Relaxed structures from a DFT study of these cases:
- an O vacancy with added 2 H near the interface of amorphous Al2O3 on bixbyite In2O3(001)
- an O vacancy near the interface of amorphous Al2O3 on bixbyite In2O3(001)

They can include metastable forms and reference structures, such as a clean host or a free molecule. Learned potentials proposed many of the starting structures, and made any amorphous part.

A periodic cell (Al44H2In48O137, charge +4), relaxed in HSE06:
231
Lattice="10.1571 0 0 0 10.1571 0 0 0 26.5713" pbc="T T T"
O 9.565 3.22 0
O 6.434 3.993 0.129
O 1.945 4.438 0.296
O 3.854 9.446 0.356
In 2.661 7.762 0.986
In 7.844 2.675 1.127
In 0.076 4.913 1.134
In 0.202 9.832 1.099
In 7.635 7.729 1.184
In 5.274 0.533 1.256
In 2.7 2.74 1.278
In 5.358 5.412 1.298
O 9.288 1.229 2.096
O 1.188 6.415 2.142
O 6.311 9.065 2.126
O 4.186 4.012 2.241
O 3.997 6.766 2.337
O 1.7 9.151 2.416
O 8.711 4.107 2.494
O 6.79 6.325 2.535
O 9.074 8.654 2.489
O 3.652 1.303 2.556
O 6.479 1.71 2.619
O 1.348 3.611 2.696
In 7.805 0.111 3.33
In 2.641 5.22 3.322
In 9.951 2.652 3.691
In 0.466 7.734 3.66
In 5.501 7.748 3.667
In 4.903 2.652 3.769
In 2.645 0.131 4.002
In 7.771 5.202 4.073
O 1.324 1.676 4.836
O 6.417 3.662 4.841
O 9.088 6.784 4.811
O 3.986 8.701 4.769
O 8.721 1.254 4.876
O 3.634 4.115 4.915
O 1.709 6.329 4.888
O 6.766 9.176 4.853
O 6.292 6.421 5.237
O 1.235 9.085 5.213
O 4.074 1.315 5.282
O 9.181 4.011 5.273
In 0.13 0.473 6.208
In 2.654 2.683 6.211
In 7.75 2.68 6.222
In 5.186 4.887 6.224
In 0.133 5.563 6.213
In 2.65 7.753 6.207
In 7.729 7.764 6.188
In 5.204 9.945 6.191
O 6.304 1.346 7.182
O 1.234 4.03 7.231
O 4.071 6.417 7.223
O 9.155 9.108 7.171
O 1.683 1.267 7.585
O 9.078 1.711 7.648
O 6.751 4.105 7.579
O 8.699 6.352 7.559
O 6.388 8.733 7.623
O 3.624 9.18 7.56
O 3.978 3.646 7.672
O 1.317 6.79 7.654
In 7.717 0.157 8.358
In 2.652 5.214 8.41
In 0.452 2.69 8.734
In 5.523 2.687 8.73
In 4.843 7.775 8.723
In 9.919 7.771 8.708
In 2.663 0.152 9.077
In 7.705 5.259 9.065
O 6.751 1.273 9.935
O 9.061 3.691 9.858
O 6.357 6.816 9.874
O 1.292 8.733 9.881
O 8.675 9.212 9.913
O 3.985 1.747 9.958
O 1.687 4.126 10.032
O 3.603 6.32 9.995
O 1.244 1.354 10.325
O 6.258 4.065 10.331
O 9.153 6.461 10.337
O 4.065 9.12 10.343
In 7.7 2.745 11.222
In 0.086 4.894 11.241
In 2.635 7.748 11.236
In 7.695 7.816 11.215
In 0.074 10.009 11.188
In 5.197 0.524 11.266
In 2.619 2.662 11.324
In 5.172 5.581 11.293
O 9.17 1.426 12.209
O 6.282 9.16 12.323
O 1.166 6.365 12.425
O 4.052 4.071 12.475
O 6.36 1.844 12.643
O 8.699 4.19 12.631
O 6.769 6.394 12.593
O 9.049 8.839 12.622
O 1.642 9.137 12.606
O 3.912 6.821 12.748
O 3.621 1.253 12.78
O 1.302 3.568 12.789
In 7.735 0.263 13.328
In 2.568 5.176 13.508
In 0.346 7.809 13.698
In 9.831 2.793 13.811
In 5.517 7.71 13.767
In 4.778 2.685 13.876
In 7.902 5.425 14.112
In 2.774 10.006 14.061
O 8.518 1.559 14.881
O 8.952 7.088 14.878
O 6.577 3.851 15.021
O 4.37 9.079 14.989
O 7.089 9.21 15.05
O 1.595 1.009 15.335
O 5.654 1.432 15.307
O 6.163 6.427 15.287
O 3.052 3.406 15.352
O 9.515 4.276 15.36
O 2.312 5.954 15.42
O 1.471 8.54 15.412
Al 7.155 2.297 15.652
Al 5.655 9.938 15.79
Al 8.22 8.242 15.985
Al 6.116 5.042 16.281
Al 2.114 2.288 16.516
Al 0.871 9.92 16.51
Al 3.047 4.806 16.583
Al 1.83 7.208 16.648
Al 10.049 4.86 16.892
O 9.468 9.135 16.905
O 4.739 4.414 17.138
O 0.22 6.574 17.293
O 7.127 2.265 17.414
O 1.514 3.913 17.387
O 7.501 5.026 17.399
O 7.384 7.759 17.447
O 5.909 9.953 17.517
O 1 1.188 17.634
O 3.538 2.097 17.645
O 2.959 6.259 17.758
O 1.63 8.664 17.908
H 3.305 1.423 18.303
H 4.443 9.457 18.25
Al 10.01 8.116 18.398
Al 4.735 3.281 18.539
Al 7.792 3.486 18.525
O 9.434 4.136 18.466
Al 7.719 6.394 18.471
Al 6.718 0.973 18.668
Al 6.202 8.448 18.653
O 4.371 8.708 18.878
Al 0.839 3.812 19.201
Al 0.88 0.813 19.345
O 6.324 4.02 19.445
O 6.281 6.782 19.398
Al 2.665 8.803 19.397
O 5.204 1.749 19.495
Al 2.994 5.922 19.494
O 9.002 7.037 19.537
O 3.689 4.194 19.627
O 9.966 9.54 19.637
O 7.134 9.65 19.618
O 2.593 0.388 19.719
O 7.857 2.025 19.751
O 0.43 2.33 20.097
O 1.452 5.154 20.068
O 2.182 7.416 20.268
Al 5.903 5.483 20.635
Al 8.501 9.608 20.748
Al 4.083 0.929 20.865
Al 6.405 2.608 20.893
O 4.271 6.285 20.947
Al 8.632 6.724 21.332
Al 9.219 2.342 21.431
Al 3.706 3.957 21.43
O 7.347 5.621 21.604
O 3.169 2.279 21.655
O 5.419 3.989 21.729
Al 1.599 6.136 21.693
O 3.726 9.463 21.737
O 5.665 1.179 21.772
O 7.97 8.304 21.837
O 9.179 0.599 21.915
O 7.718 3.018 21.999
O 10.044 6.081 22.111
Al 3.978 7.672 22.133
O 2.42 4.594 22.409
O 0.095 3.349 22.465
Al 1.756 2.788 22.803
O 2.423 7.278 22.837
O 1.459 0.935 22.936
Al 6.957 4.166 23.159
Al 2.933 10.152 23.195
Al 10.124 0.099 23.413
O 5.247 7.693 23.355
Al 6.945 8.272 23.383
Al 5.769 1.143 23.531
Al 9.986 4.865 23.487
O 0.1 8.587 23.931
O 6.941 9.989 23.996
O 4.133 0.882 24.112
O 6.167 2.725 24.148
O 6.145 5.4 24.115
O 8.428 4.636 24.191
O 7.964 7.356 24.443
O 1.576 3.201 24.545
O 0.911 5.839 24.545
Al 1.772 7.678 24.559
O 2.528 9.309 24.625
O 9.462 1.078 24.763
Al 4.823 6.266 24.904
O 4.091 4.518 25.19
Al 2.329 4.875 25.239
Al 7.482 5.796 25.285
Al 7.938 0.339 25.416
O 3.146 6.752 25.448
Al 9.456 7.781 25.41
Al 0.456 2.262 25.592
Al 5.246 3.217 25.591
Al 3.22 0.438 25.758
O 6.008 6.665 26.271
O 0.904 8.047 26.291
O 8.637 9.148 26.333
O 4.194 1.972 26.428
O 1.579 1.156 26.498
O 6.909 1.17 26.5
O 8.792 6.339 26.55

A periodic cell (Al44H2In48O137, charge +2), relaxed in HSE06:
231
Lattice="10.1571 0 0 0 10.1571 0 0 0 26.5713" pbc="T T T"
O 6.464 4.016 0.16
O 1.956 4.507 0.273
O 3.877 9.503 0.349
In 2.691 7.796 0.957
In 7.876 2.704 1.12
In 0.091 4.966 1.084
In 0.219 9.853 1.079
In 5.297 0.582 1.244
In 2.719 2.798 1.244
In 7.618 7.772 1.152
In 5.36 5.444 1.268
O 9.316 1.253 2.103
O 1.202 6.441 2.142
O 6.318 9.105 2.135
O 4.203 4.053 2.245
O 4.013 6.802 2.333
O 1.721 9.176 2.417
O 8.752 4.14 2.485
O 6.802 6.352 2.529
O 9.082 8.676 2.477
O 3.672 1.348 2.551
O 6.506 1.74 2.628
O 1.385 3.635 2.692
In 7.829 0.134 3.319
In 2.66 5.25 3.308
In 0.486 7.764 3.642
In 9.988 2.676 3.674
In 5.527 7.767 3.658
In 4.924 2.684 3.757
In 2.674 0.158 3.984
In 7.8 5.226 4.052
O 1.356 1.7 4.84
O 6.45 3.682 4.831
O 9.119 6.804 4.806
O 4.016 8.726 4.761
O 8.757 1.27 4.871
O 3.663 4.139 4.918
O 1.736 6.353 4.881
O 6.801 9.192 4.852
O 6.327 6.438 5.236
O 1.264 9.108 5.208
O 4.107 1.336 5.278
O 9.215 4.031 5.261
In 0.166 0.492 6.206
In 2.696 2.701 6.21
In 7.792 2.693 6.21
In 5.227 4.897 6.223
In 0.17 5.578 6.203
In 2.678 7.773 6.197
In 7.764 7.775 6.184
In 5.239 9.963 6.183
O 6.354 1.354 7.168
O 1.273 4.041 7.227
O 4.098 6.426 7.197
O 9.196 9.114 7.17
O 3.655 9.196 7.545
O 1.73 1.28 7.591
O 9.13 1.724 7.646
O 6.804 4.111 7.561
O 8.743 6.357 7.556
O 1.348 6.804 7.646
O 6.423 8.745 7.612
O 4.03 3.655 7.682
In 7.771 0.153 8.355
In 2.682 5.225 8.41
In 5.586 2.683 8.736
In 4.872 7.781 8.702
In 9.953 7.768 8.725
In 0.522 2.687 8.752
In 2.698 0.162 9.085
In 7.777 5.237 9.064
O 6.405 6.807 9.819
O 6.812 1.252 9.911
O 9.143 3.661 9.882
O 1.325 8.751 9.869
O 8.724 9.197 9.923
O 4.044 1.726 9.953
O 1.737 4.119 10.031
O 3.628 6.359 9.953
O 6.384 4.037 10.302
O 9.187 6.42 10.344
O 4.1 9.125 10.312
O 1.285 1.354 10.367
In 7.821 2.68 11.22
In 5.219 5.562 11.199
In 2.663 7.798 11.238
In 7.718 7.787 11.222
In 0.118 9.983 11.249
In 5.24 0.488 11.263
In 0.14 4.861 11.298
In 2.711 2.67 11.35
O 9.209 1.351 12.344
O 4.172 4.047 12.282
O 6.3 9.113 12.291
O 1.205 6.395 12.374
O 6.742 6.347 12.544
O 6.479 1.766 12.554
O 3.975 6.85 12.65
O 9.051 8.777 12.631
O 1.661 9.146 12.627
O 8.799 4.076 12.704
O 1.393 3.607 12.821
O 3.664 1.277 12.862
In 7.7 0.134 13.438
In 2.731 5.289 13.381
In 0.322 7.738 13.733
In 5.045 2.633 13.804
In 5.498 7.667 13.813
In 10.045 2.597 13.894
In 7.726 5.252 14.043
In 2.621 10.101 14.206
H 2.686 3.183 14.657
O 3.441 3.762 14.829
O 8.823 6.875 14.758
O 4.299 9.137 14.886
O 6.57 3.653 15.017
O 6.933 8.897 15.011
O 8.81 0.977 15.144
O 1.246 1.318 15.106
O 6.113 1.256 15.138
O 5.977 6.13 15.22
O 2.34 6.188 15.291
O 1.114 8.788 15.395
O 9.042 3.587 15.545
Al 7.578 2.238 15.73
Al 5.61 9.881 15.782
Al 8.046 7.919 15.982
Al 0.048 0.063 16.084
Al 6.039 4.789 16.325
O 1.419 3.813 16.366
Al 2.929 4.846 16.392
H 3.371 1.535 16.494
Al 1.564 7.118 16.706
Al 1.857 2.097 16.811
Al 9.968 4.55 16.768
O 9.155 8.973 16.903
O 10.146 6.294 16.994
O 4.553 4.158 17.063
O 7.481 4.81 17.417
O 7.085 7.503 17.376
O 0.643 0.995 17.543
O 7.291 2.065 17.475
O 5.662 9.822 17.499
O 2.673 5.998 17.74
O 1.373 8.364 18.026
O 9.695 3.86 18.428
Al 9.791 8.22 18.448
O 2.383 2.862 18.47
Al 4.134 3.214 18.545
Al 7.617 6.24 18.466
Al 6.468 0.835 18.639
Al 7.958 3.299 18.575
Al 5.867 8.262 18.607
O 4.124 7.949 18.899
Al 0.758 0.725 19.321
O 4.949 1.785 19.291
Al 2.588 8.677 19.303
Al 1.062 3.627 19.439
O 6.243 6.626 19.447
Al 3.287 6.179 19.45
O 8.933 6.956 19.461
O 6.789 9.472 19.599
O 9.695 9.595 19.625
O 2.45 0.235 19.71
O 6.856 3.979 19.729
O 4.258 4.56 19.658
O 7.696 1.592 19.894
O 0.323 2.193 20.23
O 1.868 4.913 20.304
O 2.119 7.351 20.342
Al 5.924 5.367 20.65
Al 8.194 9.875 20.68
Al 3.945 1.011 20.762
Al 6.492 2.631 20.931
O 4.288 6.283 21.211
Al 8.576 6.808 21.295
Al 3.697 4.235 21.438
O 3.106 2.476 21.498
Al 9.312 2.309 21.645
O 5.57 1.256 21.695
Al 1.673 6.193 21.699
O 5.448 3.972 21.81
O 7.317 5.701 21.754
O 7.888 8.402 21.789
O 3.745 9.532 21.765
O 9.13 0.576 22.017
O 10.06 6.145 22.03
O 7.783 2.991 22.086
Al 3.992 7.746 22.201
O 0.18 3.436 22.537
O 2.527 4.679 22.712
Al 1.854 2.874 22.845
O 1.474 0.991 22.919
O 2.418 7.376 22.89
Al 6.954 4.261 23.115
Al 2.929 0.029 23.196
Al 10.153 0.097 23.406
Al 9.97 4.991 23.439
Al 6.94 8.327 23.353
Al 5.732 1.219 23.465
O 5.229 7.763 23.48
O 0.121 8.598 23.956
O 6.903 10.057 23.973
O 4.106 0.966 24.096
O 6.175 2.758 24.157
O 8.44 4.706 24.183
O 6.136 5.423 24.18
O 7.963 7.422 24.436
O 1.679 3.151 24.615
O 0.892 5.887 24.57
Al 1.777 7.736 24.572
O 2.506 9.391 24.654
O 9.493 1.087 24.773
Al 4.84 6.374 24.912
Al 2.344 4.875 25.17
O 4.124 4.61 25.314
Al 7.501 5.852 25.263
Al 7.929 0.38 25.379
Al 9.46 7.819 25.407
O 3.156 6.843 25.477
Al 0.479 2.27 25.593
Al 5.279 3.286 25.585
Al 3.236 0.504 25.753
O 6.042 6.743 26.301
O 0.896 8.104 26.327
O 8.624 9.185 26.32
O 4.223 2.023 26.43
O 1.594 1.187 26.544
O 6.945 1.194 26.521
O 8.805 6.379 26.542
O 9.59 3.242 26.566

A periodic cell (Al44H2In48O137, charge +2), relaxed in HSE06:
231
Lattice="10.1571 0 0 0 10.1571 0 0 0 26.5713" pbc="T T T"
O 9.562 3.225 0.009
O 8.79 6.354 0.004
O 6.452 4.013 0.146
O 1.926 4.481 0.268
O 3.853 9.491 0.347
In 2.673 7.779 0.959
In 7.853 2.684 1.125
In 0.072 4.944 1.105
In 0.203 9.839 1.079
In 5.279 0.565 1.243
In 2.703 2.783 1.243
In 7.606 7.758 1.165
In 5.354 5.429 1.291
O 9.302 1.235 2.103
O 1.197 6.427 2.142
O 6.303 9.092 2.141
O 4.191 4.033 2.242
O 4 6.788 2.341
O 1.709 9.165 2.413
O 3.658 1.334 2.549
O 8.732 4.117 2.495
O 6.795 6.337 2.542
O 9.073 8.661 2.483
O 6.492 1.723 2.625
O 1.37 3.623 2.693
In 7.818 0.117 3.326
In 2.653 5.234 3.315
In 0.48 7.748 3.646
In 9.98 2.655 3.68
In 5.522 7.75 3.672
In 4.915 2.666 3.76
In 2.67 0.138 3.987
In 7.795 5.206 4.066
O 1.353 1.679 4.839
O 6.447 3.657 4.837
O 9.118 6.784 4.808
O 4.013 8.711 4.766
O 8.752 1.249 4.874
O 3.663 4.12 4.917
O 1.734 6.338 4.882
O 6.798 9.172 4.86
O 6.329 6.418 5.245
O 1.265 9.087 5.209
O 4.11 1.314 5.278
O 9.212 4.009 5.267
In 0.166 0.47 6.21
In 2.698 2.679 6.213
In 7.79 2.669 6.22
In 5.231 4.872 6.23
In 0.174 5.556 6.206
In 2.683 7.753 6.202
In 7.768 7.755 6.196
In 5.242 9.945 6.196
O 6.356 1.33 7.19
O 1.282 4.02 7.215
O 4.109 6.408 7.195
O 9.201 9.092 7.179
O 1.738 1.252 7.589
O 9.132 1.695 7.644
O 6.809 4.088 7.568
O 8.753 6.336 7.555
O 1.359 6.783 7.644
O 6.432 8.726 7.623
O 3.666 9.171 7.553
O 4.039 3.629 7.681
In 7.778 0.131 8.378
In 2.698 5.207 8.406
In 0.525 2.663 8.743
In 9.973 7.75 8.727
In 4.888 7.757 8.716
In 5.59 2.664 8.752
In 2.714 0.138 9.091
In 7.8 5.206 9.067
O 6.435 6.785 9.824
O 6.82 1.229 9.944
O 9.153 3.634 9.867
O 3.654 6.338 9.948
O 1.353 8.723 9.878
O 8.749 9.176 9.936
O 4.056 1.695 9.958
O 1.749 4.087 9.996
O 6.398 4.013 10.311
O 9.224 6.397 10.331
O 4.126 9.111 10.329
O 1.291 1.324 10.36
In 7.827 2.659 11.234
In 5.258 5.554 11.211
In 7.765 7.753 11.225
In 5.246 0.481 11.302
In 2.701 2.639 11.335
In 0.195 4.847 11.271
In 2.695 7.774 11.254
In 0.158 9.942 11.267
O 4.152 4.006 12.203
O 9.232 1.318 12.335
O 6.341 9.093 12.292
O 1.259 6.384 12.355
O 6.485 1.752 12.631
O 8.847 4.041 12.631
O 6.825 6.314 12.556
O 4.045 6.832 12.633
O 9.106 8.731 12.655
O 1.708 9.132 12.656
O 1.447 3.609 12.807
O 3.664 1.29 12.887
In 7.762 0.099 13.408
In 2.784 5.26 13.395
In 4.989 2.749 13.763
In 0.421 7.707 13.787
In 5.553 7.671 13.795
In 10.052 2.621 13.862
In 7.994 5.308 14.027
In 2.629 10.128 14.246
O 4.289 4.607 14.831
O 6.836 3.657 14.943
O 8.918 6.965 14.857
O 4.251 9.039 14.93
O 8.681 1.154 15.135
O 1.12 1.264 15.077
O 6.888 9.034 15.055
O 5.753 1.355 15.249
O 2.171 6.238 15.24
O 9.668 4.172 15.332
O 6.381 6.363 15.278
O 1.142 8.808 15.451
H 1.081 3.988 15.631
Al 7.279 2.099 15.713
Al 5.479 9.892 15.839
O 1.954 3.674 15.999
Al 5.905 4.813 15.961
Al 7.858 7.872 16.018
Al -0.001 0.048 16.109
Al 3.168 5.002 16.262
H 3.33 1.222 16.375
Al 1.931 2.005 16.715
Al 1.612 7.25 16.674
Al 9.463 4.997 16.865
O 9.062 8.991 16.877
O 4.707 4.172 17.12
O 7.685 4.953 17.223
O 0.018 6.554 17.216
O 7.247 2.178 17.445
O 0.642 1.02 17.512
O 7.014 7.527 17.538
O 2.788 6.096 17.633
O 5.673 9.917 17.569
O 1.403 8.473 18.024
O 2.416 2.879 18.342
O 9.74 3.921 18.305
Al 9.786 8.073 18.355
Al 4.149 3.297 18.535
Al 7.968 3.405 18.563
Al 7.408 6.154 18.646
Al 6.503 0.975 18.654
Al 5.892 8.391 18.715
O 4.126 8.034 18.937
Al 0.737 0.69 19.269
Al 1.068 3.62 19.317
Al 2.573 8.722 19.324
O 4.99 1.92 19.361
Al 3.302 6.247 19.392
O 7.032 4.53 19.549
O 8.864 6.917 19.506
O 4.259 4.656 19.62
O 9.717 9.519 19.596
O 2.45 0.285 19.722
O 6.218 6.902 19.721
O 6.869 9.671 19.668
O 7.65 2.007 19.792
O 0.295 2.196 20.123
O 1.87 4.89 20.232
O 2.09 7.342 20.298
Al 5.891 5.501 20.749
Al 8.309 9.643 20.724
Al 3.902 1.033 20.775
Al 6.387 2.631 20.97
O 4.216 6.276 21.27
Al 8.558 6.715 21.302
Al 3.624 4.276 21.367
Al 9.23 2.324 21.504
O 3.069 2.499 21.474
O 5.528 1.24 21.714
O 5.411 3.979 21.702
Al 1.649 6.182 21.659
O 7.917 8.315 21.846
O 3.709 9.528 21.776
O 9.089 0.58 21.939
O 7.269 5.708 21.898
O 10.05 6.092 22.026
O 7.724 3.013 22.059
Al 3.947 7.751 22.237
O 0.114 3.401 22.458
O 2.451 4.684 22.661
Al 1.789 2.879 22.794
O 1.438 0.989 22.903
O 2.355 7.386 22.873
Al 2.883 0.026 23.2
Al 6.975 4.251 23.152
Al 10.1 0.118 23.38
Al 9.979 4.942 23.441
Al 6.924 8.264 23.384
Al 5.705 1.18 23.481
O 5.205 7.722 23.498
O 0.07 8.623 23.955
O 6.882 10.015 23.974
O 4.071 0.955 24.098
O 6.147 2.737 24.139
O 8.451 4.667 24.214
O 6.121 5.364 24.235
O 7.937 7.375 24.479
O 1.577 3.194 24.566
O 0.854 5.903 24.577
Al 1.739 7.73 24.565
O 2.481 9.376 24.654
O 9.446 1.093 24.752
Al 4.818 6.342 24.928
Al 2.301 4.887 25.176
O 4.074 4.585 25.281
Al 7.491 5.799 25.312
Al 7.907 0.356 25.381
Al 9.439 7.799 25.412
O 3.126 6.824 25.47
Al 0.438 2.272 25.578
Al 5.256 3.287 25.568
Al 3.211 0.493 25.753
O 6.01 6.724 26.32
O 0.874 8.096 26.323
O 8.607 9.171 26.326
O 4.207 2.016 26.425
O 1.571 1.191 26.515
O 6.92 1.178 26.513
